Relaxed crystal structures

RaSn2 (P-3m1), relaxed in r2SCAN:
{"group": "P-3m1", "cell": {"a": 4.743, "c": 5.862}, "sites": [["Ra", "1a", 0, 0, 0], ["Sn", "2d", "1/3", "2/3", 0.4024]]}

BaSn2 (P-3m1), relaxed in HSEsol:
{"group": "P-3m1", "cell": {"a": 4.66, "c": 5.486}, "sites": [["Ba", "1a", 0, 0, 0], ["Sn", "2d", "1/3", "2/3", 0.3981]]}

Sn2Ge (I41/amd), relaxed in r2SCAN:
{"group": "I4_1/amd", "origin": 1, "cell": {"a": 4.432, "c": 18.914}, "sites": [["Ge", "4a", 0, 0, 0], ["Sn", "8e", 0, 0, 0.3295]]}

Sn2Bi (R-3m), relaxed in r2SCAN:
{"group": "R-3m", "cell": {"a": 4.594, "c": 36.005}, "sites": [["Bi", "6c", 0, 0, 0.3713], ["Sn", "6c", 0, 0, 0.0746], ["Sn", "6c", 0, 0, 0.1533]]}

Sn2O (R-3m), relaxed in r2SCAN:
{"group": "R-3m", "cell": {"a": 4.89, "c": 13.836}, "sites": [["O", "3a", 0, 0, 0], ["Sn", "6c", 0, 0, 0.142]]}

OsSn2 (Cmce), relaxed in r2SCAN:
{"group": "Cmce", "cell": {"a": 11.939, "b": 9.097, "c": 9.236}, "sites": [["Os", "8d", 0.2247, 0, 0], ["Os", "8f", 0.5, 0.2952, 0.1966], ["Sn", "16g", 0.1266, 0.2686, 0.0405], ["Sn", "16g", 0.3739, 0.0355, 0.2335]]}

Sn2S (Imma), relaxed in r2SCAN:
{"group": "Imma", "cell": {"a": 4.756, "b": 11.865, "c": 7.391}, "sites": [["S", "4e", 0, 0.25, 0.9525], ["Sn", "8h", 0, 0.0816, 0.1415]]}

Sn2O (Imma), relaxed in r2SCAN:
{"group": "Imma", "cell": {"a": 4.84, "b": 10.593, "c": 7.806}, "sites": [["O", "4e", 0, 0.25, 0.0442], ["Sn", "8h", 0, 0.0786, 0.1487]]}

Sn2Sb (R-3m), relaxed in r2SCAN:
{"group": "R-3m", "cell": {"a": 4.527, "c": 34.958}, "sites": [["Sb", "6c", 0, 0, 0.3689], ["Sn", "6c", 0, 0, 0.0711], ["Sn", "6c", 0, 0, 0.1524]]}
